Relaxed structures: P-3m1 Nd2O2S(0001) on I-42d CuGaSe2(101)

8 cells of Nd2O2S(0001) on 3 of CuGaSe2(101), with [1-100] along [11-1]; the film is strained by −0.9% and −3.5% in the plane and +2.1% along its normal. The learned potential PET-MAD placed the film on the substrate, for up to three pairs of terminations. DFT then relaxed up to 6 Å on each side of the interface, with the rest of the substrate held and the rest of the film rigid, and the same atoms of each slab alone.

The interface (30 Cu, 30 Ga, 48 Nd, 48 O, 24 S and 60 Se atoms), relaxed in r2SCAN+rVV10:
240
Lattice="-2.7971 6.1885 0 -13.9858 -6.1885 0 0 0 60.48" pbc="T T F"
Se -15.368 -0.883 7.518
Se -9.774 -0.883 7.518
Se -4.179 -0.883 7.518
Se -12.672 -3.274 8.529
Se -9.874 2.914 8.529
Se -4.28 2.914 8.529
Ga -14.379 0.838 8.706
Ga -8.784 0.838 8.706
Ga -3.19 0.838 8.706
Ga -11.201 -1.532 9.303
Ga -5.606 -1.532 9.303
Ga -2.809 4.657 9.303
Se -12.502 0.423 10.082
Se -6.907 0.423 10.082
Se -1.313 0.423 10.082
Cu -13.873 -3.852 10.522
Cu -11.076 2.336 10.522
Cu -5.482 2.336 10.522
Se -15.382 -2.083 11.219
Se -9.787 -2.083 11.219
Se -6.99 4.105 11.219
Cu -14.018 -0.21 11.835
Cu -8.424 -0.21 11.835
Cu -2.829 -0.21 11.835
Se -12.592 -4.522 12.453
Se -9.795 1.666 12.453
Se -4.201 1.666 12.453
Ga -11.189 -2.662 13.094
Ga -8.392 3.527 13.094
Ga -2.797 3.527 13.094
Se -12.609 -0.798 13.718
Se -7.015 -0.798 13.718
Se -4.217 5.39 13.718
Ga -13.986 -5.124 14.342
Ga -11.189 1.065 14.342
Ga -5.594 1.065 14.342
Se -9.79 -3.251 14.985
Se -6.993 2.938 14.985
Se -1.399 2.938 14.985
Cu -13.986 -1.397 15.589
Cu -8.392 -1.397 15.589
Cu -5.594 4.791 15.589
Se -15.363 0.466 16.213
Se -9.768 0.466 16.213
Se -4.174 0.466 16.213
Cu -11.189 -3.859 16.837
Cu -8.392 2.329 16.837
Cu -2.797 2.329 16.837
Se -12.587 -2.006 17.442
Se -6.993 -2.006 17.442
Se -4.196 4.183 17.442
Ga -11.189 -0.133 18.085
Ga -5.594 -0.133 18.085
Ga -2.797 6.055 18.085
Se -12.609 1.73 18.708
Se -7.014 1.73 18.708
Se -1.42 1.73 18.708
Ga -13.986 -2.595 19.332
Ga -8.392 -2.595 19.332
Ga -5.594 3.593 19.332
Se -15.384 -0.722 19.975
Se -9.79 -0.722 19.975
Se -4.196 -0.722 19.975
Cu -13.986 1.131 20.58
Cu -8.392 1.131 20.58
Cu -2.797 1.131 20.58
Se -12.566 -3.194 21.203
Se -9.768 2.994 21.203
Se -4.174 2.994 21.203
Cu -11.189 -1.331 21.827
Cu -5.594 -1.331 21.827
Cu -2.797 4.858 21.827
Se -12.587 0.523 22.432
Se -6.993 0.523 22.432
Se -1.399 0.523 22.432
Ga -13.986 -3.793 23.075
Ga -11.189 2.396 23.075
Ga -5.594 2.396 23.075
Se -15.406 -1.93 23.699
Se -9.812 -1.93 23.699
Se -7.014 4.259 23.699
Ga -13.986 -0.066 24.322
Ga -8.392 -0.066 24.322
Ga -2.797 -0.066 24.322
Se -12.587 -4.382 24.965
Se -9.79 1.806 24.965
Se -4.196 1.806 24.965
Cu -11.189 -2.529 25.57
Cu -8.392 3.66 25.57
Cu -2.797 3.66 25.57
Se -12.566 -0.665 26.194
Se -6.971 -0.665 26.194
Se -4.174 5.523 26.194
Cu -13.96 -5.022 26.827
Cu -11.167 1.176 26.824
Cu -5.632 1.229 26.818
Se -15.338 -3.128 27.343
Se -9.743 -3.124 27.365
Se -7.038 3.076 27.458
Ga -13.961 -1.297 28.08
Ga -8.375 -1.271 28.082
Ga -5.613 4.934 28.067
Se -4.162 0.668 28.63
Se -15.312 0.624 28.651
Se -9.781 0.607 28.692
Ga -11.061 -3.695 29.29
Ga -2.708 2.553 29.257
Ga -8.353 2.453 29.42
Se -4.143 4.421 29.943
Se -12.569 -1.921 29.992
Se -7.045 -1.855 30.054
Cu -5.848 0.189 30.126
Cu -11.514 0.184 30.171
Cu -0.234 0.366 30.188
Se -1.662 1.861 31.228
Se -10.012 -4.411 31.268
Se -7.081 1.789 31.288
Cu -13.503 -3.441 31.568
Cu -8.709 -2.38 31.607
Cu -5.365 3.424 31.614
O -12.848 -3.58 33.421
O -9.268 -1.982 33.425
O -5.761 -0.536 33.549
O -5.395 3.379 33.546
O -15.937 -1.255 33.565
O -12.412 0.161 33.687
O -9.059 1.832 33.685
O -2.339 0.989 33.852
Nd -7.988 -0.173 34.092
Nd -14.644 0.525 34.082
Nd -7.707 3.618 34.149
Nd -15.075 -3.315 34.225
Nd -11.51 -1.807 34.184
Nd -4.526 1.261 34.247
Nd -11.199 2.046 34.233
Nd -4.136 5.196 34.256
S -14.024 -5.377 36.131
S -10.613 -3.846 36.107
S -7.113 -2.273 36.107
S -13.734 -1.535 36.118
S -10.217 -0.01 36.126
S -6.744 1.572 36.115
S -3.618 -0.799 36.157
S -3.263 3.131 36.162
Nd -12.805 -3.586 38.075
Nd -9.305 -2.037 38.069
Nd -15.946 -1.263 38.074
Nd -5.811 -0.497 38.072
Nd -12.452 0.275 38.068
Nd -2.312 1.05 38.071
Nd -8.959 1.828 38.065
Nd -5.464 3.375 38.08
O -15.02 -3.309 38.716
O -11.523 -1.762 38.716
O -8.027 -0.215 38.716
O -14.67 0.558 38.716
O -4.53 1.332 38.716
O -11.174 2.105 38.716
O -7.677 3.652 38.716
O -4.181 5.2 38.716
O -12.802 -3.602 40.478
O -9.306 -2.054 40.478
O -15.949 -1.281 40.478
O -5.809 -0.507 40.478
O -12.453 0.266 40.478
O -2.313 1.04 40.478
O -8.956 1.813 40.478
O -5.46 3.36 40.478
Nd -15.018 -3.324 41.125
Nd -11.522 -1.776 41.125
Nd -8.025 -0.229 41.125
Nd -14.668 0.544 41.125
Nd -4.529 1.318 41.125
Nd -11.172 2.091 41.125
Nd -7.676 3.638 41.125
Nd -4.179 5.186 41.125
S -14.085 -5.39 43.074
S -10.589 -3.843 43.074
S -7.092 -2.295 43.074
S -13.735 -1.522 43.074
S -3.596 -0.748 43.074
S -10.239 0.025 43.074
S -6.742 1.572 43.074
S -3.246 3.119 43.074
Nd -12.803 -3.588 45.023
Nd -9.306 -2.041 45.023
Nd -15.95 -1.267 45.023
Nd -5.81 -0.494 45.023
Nd -12.453 0.28 45.023
Nd -2.314 1.053 45.023
Nd -8.957 1.827 45.023
Nd -5.46 3.374 45.023
O -15.02 -3.309 45.67
O -11.523 -1.762 45.67
O -8.027 -0.215 45.67
O -14.67 0.558 45.67
O -4.53 1.332 45.67
O -11.174 2.105 45.67
O -7.677 3.652 45.67
O -4.181 5.2 45.67
O -12.802 -3.602 47.432
O -9.306 -2.054 47.432
O -15.949 -1.281 47.432
O -5.809 -0.507 47.432
O -12.453 0.266 47.432
O -2.313 1.04 47.432
O -8.956 1.813 47.432
O -5.46 3.36 47.432
Nd -15.023 -3.322 48.136
Nd -11.526 -1.775 48.136
Nd -8.03 -0.228 48.136
Nd -14.673 0.545 48.136
Nd -4.533 1.319 48.136
Nd -11.177 2.092 48.136
Nd -7.68 3.64 48.136
Nd -4.184 5.187 48.136
S -14.089 -5.377 50.14
S -10.593 -3.83 50.14
S -7.096 -2.283 50.14
S -13.74 -1.509 50.14
S -3.6 -0.736 50.14
S -10.243 0.038 50.14
S -6.747 1.585 50.14
S -3.25 3.132 50.14
Nd -12.809 -3.574 52.157
Nd -9.313 -2.027 52.157
Nd -15.956 -1.253 52.157
Nd -5.816 -0.48 52.157
Nd -12.46 0.294 52.157
Nd -2.32 1.067 52.157
Nd -8.963 1.841 52.157
Nd -5.467 3.388 52.157
O -15.025 -3.301 52.802
O -11.528 -1.754 52.802
O -8.032 -0.207 52.802
O -14.675 0.566 52.802
O -4.536 1.34 52.802
O -11.179 2.114 52.802
O -7.682 3.661 52.802
O -4.186 5.208 52.802

The strained slab of P-3m1 Nd2O2S(0001) alone (48 Nd, 48 O and 24 S atoms), relaxed in r2SCAN+rVV10:
120
Lattice="-2.7971 6.1885 0 -13.9858 -6.1885 0 0 0 33.6" pbc="T T F"
O -12.79 -3.56 7.267
O -9.293 -2.013 7.267
O -15.936 -1.239 7.267
O -5.797 -0.465 7.267
O -12.44 0.308 7.267
O -2.3 1.082 7.267
O -8.943 1.855 7.267
O -5.447 3.402 7.267
Nd -15.005 -3.287 7.901
Nd -11.509 -1.74 7.901
Nd -8.012 -0.192 7.901
Nd -14.656 0.581 7.901
Nd -4.516 1.355 7.901
Nd -11.159 2.128 7.901
Nd -7.663 3.675 7.901
Nd -4.166 5.222 7.901
S -14.073 -5.349 9.848
S -10.576 -3.801 9.848
S -7.08 -2.254 9.848
S -13.723 -1.481 9.848
S -3.583 -0.707 9.848
S -10.227 0.066 9.848
S -6.73 1.613 9.848
S -3.234 3.16 9.848
Nd -12.791 -3.541 11.791
Nd -9.294 -1.994 11.791
Nd -15.938 -1.22 11.791
Nd -5.798 -0.447 11.791
Nd -12.441 0.327 11.791
Nd -2.301 1.1 11.791
Nd -8.945 1.874 11.791
Nd -5.448 3.421 11.791
O -15.007 -3.263 12.439
O -11.511 -1.716 12.439
O -8.014 -0.169 12.439
O -14.658 0.605 12.439
O -4.518 1.379 12.439
O -11.161 2.152 12.439
O -7.665 3.699 12.439
O -4.168 5.246 12.439
O -12.79 -3.555 14.201
O -9.293 -2.008 14.201
O -15.937 -1.234 14.201
O -5.797 -0.461 14.201
O -12.44 0.313 14.201
O -2.3 1.087 14.201
O -8.944 1.86 14.201
O -5.447 3.407 14.201
Nd -15.006 -3.277 14.848
Nd -11.509 -1.73 14.848
Nd -8.013 -0.183 14.848
Nd -14.656 0.591 14.848
Nd -4.516 1.365 14.848
Nd -11.16 2.138 14.848
Nd -7.663 3.685 14.848
Nd -4.167 5.232 14.848
S -14.073 -5.343 16.797
S -10.576 -3.796 16.797
S -7.08 -2.249 16.797
S -13.723 -1.475 16.797
S -3.583 -0.702 16.797
S -10.227 0.072 16.797
S -6.73 1.619 16.797
S -3.234 3.166 16.797
Nd -12.791 -3.541 18.746
Nd -9.294 -1.994 18.746
Nd -15.937 -1.221 18.746
Nd -5.798 -0.447 18.746
Nd -12.441 0.327 18.746
Nd -2.301 1.1 18.746
Nd -8.944 1.874 18.746
Nd -5.448 3.421 18.746
O -15.007 -3.263 19.393
O -11.511 -1.716 19.393
O -8.014 -0.169 19.393
O -14.658 0.605 19.393
O -4.518 1.379 19.393
O -11.161 2.152 19.393
O -7.665 3.699 19.393
O -4.168 5.246 19.393
O -12.79 -3.555 21.156
O -9.293 -2.008 21.156
O -15.937 -1.234 21.156
O -5.797 -0.461 21.156
O -12.44 0.313 21.156
O -2.3 1.087 21.156
O -8.944 1.86 21.156
O -5.447 3.407 21.156
Nd -15.01 -3.276 21.859
Nd -11.514 -1.729 21.859
Nd -8.018 -0.181 21.859
Nd -14.661 0.592 21.859
Nd -4.521 1.366 21.859
Nd -11.164 2.139 21.859
Nd -7.668 3.686 21.859
Nd -4.171 5.234 21.859
S -14.077 -5.33 23.863
S -10.581 -3.783 23.863
S -7.084 -2.236 23.863
S -13.727 -1.462 23.863
S -3.588 -0.689 23.863
S -10.231 0.085 23.863
S -6.735 1.632 23.863
S -3.238 3.179 23.863
Nd -12.797 -3.527 25.88
Nd -9.301 -1.98 25.88
Nd -15.944 -1.206 25.88
Nd -5.804 -0.433 25.88
Nd -12.447 0.341 25.88
Nd -2.308 1.114 25.88
Nd -8.951 1.888 25.88
Nd -5.455 3.435 25.88
O -15.012 -3.255 26.526
O -11.516 -1.707 26.526
O -8.02 -0.16 26.526
O -14.663 0.613 26.526
O -4.523 1.387 26.526
O -11.166 2.16 26.526
O -7.67 3.708 26.526
O -4.173 5.255 26.526

The interface (30 Cu, 30 Ga, 48 Nd, 48 O, 24 S and 60 Se atoms), relaxed in r2SCAN+rVV10:
240
Lattice="-2.7971 6.1885 0 -13.9858 -6.1885 0 0 0 60.48" pbc="T T F"
Se -12.968 1.667 7.493
Se -7.374 1.667 7.493
Se -1.78 1.667 7.493
Cu -14.066 -5.806 8.184
Cu -11.269 0.382 8.184
Cu -5.675 0.382 8.184
Cu -14.308 -3.24 8.779
Cu -8.714 -3.24 8.779
Cu -5.917 2.949 8.779
Se -15.28 -0.962 9.076
Se -9.686 -0.962 9.076
Se -4.092 -0.962 9.076
Ga -13.901 1.01 9.585
Ga -8.307 1.01 9.585
Ga -2.712 1.01 9.585
Se -12.566 -3.348 10.33
Se -9.768 2.841 10.33
Se -4.174 2.84 10.33
Ga -11.184 -1.436 10.926
Ga -5.59 -1.436 10.926
Ga -2.793 4.752 10.926
Se -12.591 0.419 11.565
Se -6.996 0.419 11.565
Se -1.402 0.419 11.565
Cu -13.991 -3.923 12.168
Cu -11.194 2.265 12.168
Cu -5.6 2.265 12.168
Se -15.363 -2.063 12.792
Se -9.768 -2.063 12.792
Se -6.971 4.126 12.792
Cu -13.986 -0.2 13.416
Cu -8.392 -0.199 13.416
Cu -2.797 -0.199 13.416
Se -12.587 -4.535 14.02
Se -9.79 1.654 14.02
Se -4.196 1.654 14.02
Ga -11.189 -2.662 14.663
Ga -8.392 3.527 14.663
Ga -2.797 3.527 14.663
Se -12.609 -0.798 15.287
Se -7.015 -0.798 15.287
Se -4.217 5.39 15.287
Ga -13.986 -5.124 15.911
Ga -11.189 1.065 15.911
Ga -5.594 1.065 15.911
Se -9.79 -3.251 16.554
Se -6.993 2.938 16.554
Se -1.399 2.938 16.554
Cu -13.986 -1.397 17.158
Cu -8.392 -1.397 17.158
Cu -5.594 4.791 17.158
Se -15.363 0.466 17.782
Se -9.768 0.466 17.782
Se -4.174 0.466 17.782
Cu -11.189 -3.859 18.406
Cu -8.392 2.329 18.406
Cu -2.797 2.329 18.406
Se -12.587 -2.006 19.01
Se -6.993 -2.006 19.01
Se -4.196 4.183 19.01
Ga -11.189 -0.133 19.653
Ga -5.594 -0.133 19.653
Ga -2.797 6.055 19.653
Se -12.609 1.73 20.277
Se -7.014 1.73 20.277
Se -1.42 1.73 20.277
Ga -13.986 -2.595 20.901
Ga -8.392 -2.595 20.901
Ga -5.594 3.593 20.901
Se -15.384 -0.722 21.544
Se -9.79 -0.722 21.544
Se -4.196 -0.722 21.544
Cu -13.986 1.131 22.148
Cu -8.392 1.131 22.148
Cu -2.797 1.131 22.148
Se -12.566 -3.194 22.772
Se -9.768 2.994 22.772
Se -4.174 2.994 22.772
Cu -11.189 -1.331 23.396
Cu -5.594 -1.331 23.396
Cu -2.797 4.858 23.396
Se -12.587 0.523 24
Se -6.993 0.523 24
Se -1.399 0.523 24
Ga -13.986 -3.793 24.644
Ga -11.189 2.396 24.644
Ga -5.594 2.396 24.644
Se -15.406 -1.93 25.267
Se -9.812 -1.93 25.267
Se -7.014 4.259 25.267
Ga -13.986 -0.066 25.891
Ga -8.392 -0.066 25.891
Ga -2.797 -0.066 25.891
Se -9.764 1.806 26.527
Se -4.156 1.827 26.547
Se -12.619 -4.404 26.551
Cu -11.246 -2.524 27.11
Cu -8.36 3.654 27.193
Cu -2.709 3.651 27.26
Se -12.619 -0.662 27.749
Se -6.937 -0.62 27.725
Se -4.149 5.539 27.762
Cu -11.106 1.1 28.386
Cu -13.938 -4.986 28.502
Cu -5.424 1.121 28.457
Se -9.642 -3.132 28.771
Se -6.846 3.036 28.951
Se -1.408 2.969 29.208
Ga -8.459 -1.1 29.528
Ga -14.048 -1.248 29.653
Ga -2.754 -1.194 29.667
Ga -11.437 -3.588 30.196
Ga -8.777 2.69 30.239
Se -9.879 0.631 30.397
Se -4.269 0.497 30.453
Se -15.421 0.601 30.457
Se -12.188 -1.59 31.1
Ga -2.905 2.353 31.177
Se -7.179 -1.847 31.36
Se -4.018 4.453 31.389
O -2.61 2.035 33.026
O -12.953 1.285 33.513
O -9.823 -1.076 33.61
O -6.353 0.593 33.591
O -13.349 -2.633 33.737
O -16.395 -0.282 33.691
O -9.413 2.747 33.693
O -6.098 4.372 33.693
Nd -8.867 -3.109 34.138
Nd -1.849 -0.078 34.096
Nd -5.123 2.364 34.112
Nd -12.349 -4.644 34.219
Nd -5.458 -1.509 34.199
Nd -12.024 -0.78 34.162
Nd -8.556 0.739 34.243
Nd -15.483 -2.302 34.251
S -14.65 -4.417 36.116
S -11.079 -2.846 36.141
S -4.08 0.327 36.059
S -10.773 1.021 36.146
S -7.23 2.582 36.147
S -3.764 4.096 36.087
S -7.605 -1.301 36.157
S -14.234 -0.509 36.155
Nd -13.308 -2.577 38.063
Nd -9.82 -1.032 38.068
Nd -16.459 -0.255 38.068
Nd -6.323 0.522 38.061
Nd -12.959 1.294 38.07
Nd -2.825 2.062 38.068
Nd -9.469 2.834 38.064
Nd -5.976 4.385 38.061
O -12.383 -4.62 38.713
O -8.887 -3.073 38.713
O -15.53 -2.299 38.713
O -5.391 -1.526 38.713
O -12.034 -0.752 38.713
O -1.894 0.022 38.713
O -8.537 0.795 38.713
O -5.041 2.342 38.713
O -13.313 -2.591 40.475
O -9.816 -1.044 40.475
O -16.46 -0.27 40.475
O -6.32 0.503 40.475
O -12.963 1.277 40.475
O -2.823 2.05 40.475
O -9.467 2.824 40.475
O -5.97 4.371 40.475
Nd -12.382 -4.634 41.123
Nd -8.886 -3.087 41.123
Nd -15.529 -2.313 41.123
Nd -5.389 -1.54 41.123
Nd -12.032 -0.766 41.123
Nd -1.893 0.008 41.123
Nd -8.536 0.781 41.123
Nd -5.039 2.328 41.123
S -14.596 -4.379 43.071
S -11.099 -2.832 43.071
S -7.603 -1.285 43.071
S -14.246 -0.511 43.071
S -4.106 0.262 43.071
S -10.75 1.036 43.071
S -7.253 2.583 43.071
S -3.757 4.13 43.071
Nd -13.313 -2.578 45.02
Nd -9.817 -1.03 45.02
Nd -16.46 -0.257 45.02
Nd -6.321 0.517 45.02
Nd -12.964 1.29 45.02
Nd -2.824 2.064 45.02
Nd -9.467 2.837 45.02
Nd -5.971 4.385 45.02
O -12.383 -4.62 45.667
O -8.887 -3.073 45.667
O -15.53 -2.299 45.667
O -5.391 -1.526 45.667
O -12.034 -0.752 45.667
O -1.894 0.022 45.667
O -8.537 0.795 45.667
O -5.041 2.342 45.667
O -13.313 -2.591 47.43
O -9.816 -1.044 47.43
O -16.46 -0.27 47.43
O -6.32 0.503 47.43
O -12.963 1.277 47.43
O -2.823 2.05 47.43
O -9.467 2.824 47.43
O -5.97 4.371 47.43
Nd -12.386 -4.633 48.133
Nd -8.89 -3.086 48.133
Nd -15.533 -2.312 48.133
Nd -5.394 -1.538 48.133
Nd -12.037 -0.765 48.133
Nd -1.897 0.009 48.133
Nd -8.54 0.782 48.133
Nd -5.044 2.329 48.133
S -14.6 -4.367 50.138
S -11.104 -2.819 50.138
S -7.607 -1.272 50.138
S -14.25 -0.499 50.138
S -4.111 0.275 50.138
S -10.754 1.048 50.138
S -7.258 2.595 50.138
S -3.761 4.143 50.138
Nd -13.32 -2.563 52.154
Nd -9.823 -1.016 52.154
Nd -16.467 -0.243 52.154
Nd -6.327 0.531 52.154
Nd -12.97 1.304 52.154
Nd -2.831 2.078 52.154
Nd -9.474 2.852 52.154
Nd -5.977 4.399 52.154
O -12.389 -4.611 52.8
O -8.892 -3.064 52.8
O -15.535 -2.291 52.8
O -5.396 -1.517 52.8
O -12.039 -0.744 52.8
O -1.899 0.03 52.8
O -8.543 0.803 52.8
O -5.046 2.35 52.8
